Relaxed crystal structures

VOCl (I4/m), relaxed in r2SCAN+U:
{"group": "I4/m", "cell": {"a": 10.894, "c": 3.24}, "sites": [["V", "8h", 0.3735, 0.1467, 0], ["O", "8h", 0.5442, 0.1443, 0], ["Cl", "8h", 0.1376, 0.1793, 0]]}

VOF (P21/m), relaxed in r2SCAN+U:
{"group": "P2_1/m", "cell": {"a": 13.289, "b": 3.1, "c": 10.703, "beta": 99.44}, "sites": [["V", "2e", 0.2166, 0.25, 0.0661], ["V", "2e", 0.886, 0.25, 0.7001], ["V", "2e", 0.8862, 0.25, 0.2012], ["V", "2e", 0.218, 0.25, 0.5665], ["V", "2e", 0.5515, 0.25, 0.3871], ["V", "2e", 0.5528, 0.25, 0.8881], ["O", "2e", 0.3583, 0.25, 0.1129], ["O", "2e", 0.8227, 0.25, 0.8434], ["O", "2e", 0.0256, 0.25, 0.2634], ["O", "2e", 0.1563, 0.25, 0.711], ["O", "2e", 0.6931, 0.25, 0.3973], ["O", "2e", 0.489, 0.25, 0.7188], ["F", "2e", 0.0899, 0.25, 0.9273], ["F", "2e", 0.8842, 0.25, 0.5082], ["F", "2e", 0.7616, 0.25, 0.062], ["F", "2e", 0.2144, 0.25, 0.3746], ["F", "2e", 0.4266, 0.25, 0.4748], ["F", "2e", 0.5485, 0.25, 0.0786]]}

V2O2ClF (I4/m), relaxed in r2SCAN+U:
{"group": "I4/m", "cell": {"a": 14.534, "c": 3.219}, "sites": [["V", "8h", 0.3266, 0.2929, 0], ["V", "8h", 0.0793, 0.3776, 0], ["O", "8h", 0.1931, 0.2921, 0], ["O", "8h", 0.3939, 0.0492, 0], ["F", "8h", 0.4427, 0.2207, 0], ["Cl", "8h", 0.1406, 0.0928, 0]]}

CrVO2ClF (I4/m), relaxed in r2SCAN+U:
{"group": "I4/m", "cell": {"a": 14.678, "c": 3.155}, "sites": [["Cr", "8h", 0.3265, 0.2845, 0], ["V", "8h", 0.0776, 0.3774, 0], ["O", "8h", 0.1934, 0.2973, 0], ["O", "8h", 0.395, 0.0494, 0], ["F", "8h", 0.4453, 0.2221, 0], ["Cl", "8h", 0.1404, 0.1039, 0]]}

V3O3Cl2F (I4/m), relaxed in r2SCAN+U:
{"group": "I4/m", "cell": {"a": 19.297, "c": 3.262}, "sites": [["V", "8h", 0.2224, 0.3133, 0], ["V", "8h", 0.402, 0.2353, 0], ["V", "8h", 0.0468, 0.4012, 0], ["O", "8h", 0.3022, 0.2482, 0], ["O", "8h", 0.1214, 0.3254, 0], ["O", "8h", 0.4261, 0.0475, 0], ["Cl", "8h", 0.2414, 0.1058, 0], ["Cl", "8h", 0.0635, 0.1821, 0], ["F", "8h", 0.4805, 0.1699, 0]]}

SnV6O8F6 (C2/m), relaxed in r2SCAN:
{"group": "C2/m", "cell": {"a": 14.414, "b": 3.113, "c": 14.041, "beta": 121.35}, "sites": [["Sn", "2a", 0, 0, 0], ["V", "4i", 0.7501, 0, 0.2045], ["V", "4i", 0.1866, 0, 0.3771], ["V", "4i", 0.4504, 0, 0.1967], ["O", "4i", 0.6062, 0, 0.0822], ["O", "4i", 0.2381, 0, 0.2791], ["O", "4i", 0.5937, 0, 0.3179], ["O", "4i", 0.9574, 0, 0.1182], ["F", "4i", 0.9128, 0, 0.2757], ["F", "4i", 0.2017, 0, 0.53], ["F", "4i", 0.2848, 0, 0.1257]]}

TiV6O8F6 (C2/m), relaxed in r2SCAN:
{"group": "C2/m", "cell": {"a": 14.331, "b": 3.062, "c": 13.881, "beta": 121}, "sites": [["Ti", "2a", 0, 0, 0], ["V", "4i", 0.7453, 0, 0.1963], ["V", "4i", 0.1867, 0, 0.3759], ["V", "4i", 0.4501, 0, 0.193], ["O", "4i", 0.6004, 0, 0.0759], ["O", "4i", 0.2357, 0, 0.2741], ["O", "4i", 0.5925, 0, 0.3162], ["O", "4i", 0.9609, 0, 0.1161], ["F", "4i", 0.9101, 0, 0.2714], ["F", "4i", 0.2008, 0, 0.5306], ["F", "4i", 0.2834, 0, 0.117]]}

V8O8(CO2)F8 (P-1), relaxed in r2SCAN+U:
{"group": "P-1", "cell": {"a": 7.418, "b": 7.418, "c": 6.195, "alpha": 77.95, "beta": 77.95, "gamma": 87.5}, "sites": [["V", "2i", 0.4982, 0.795, 0.9268], ["V", "2i", 0.4958, 0.796, 0.427], ["V", "2i", 0.2048, 0.4979, 0.8237], ["V", "2i", 0.2042, 0.4961, 0.3255], ["O", "2i", 0.6967, 0.6311, 0.9185], ["O", "2i", 0.6955, 0.6317, 0.4177], ["O", "2i", 0.3688, 0.6964, 0.7342], ["O", "2i", 0.3683, 0.6959, 0.2335], ["F", "2i", 0.3754, 0.0512, 0.8935], ["F", "2i", 0.3757, 0.0517, 0.393], ["F", "2i", 0.9488, 0.3754, 0.919], ["F", "2i", 0.9483, 0.3757, 0.419], ["C", "1a", 0, 0, 0], ["O", "2i", 0, 0.0003, 0.1874]]}
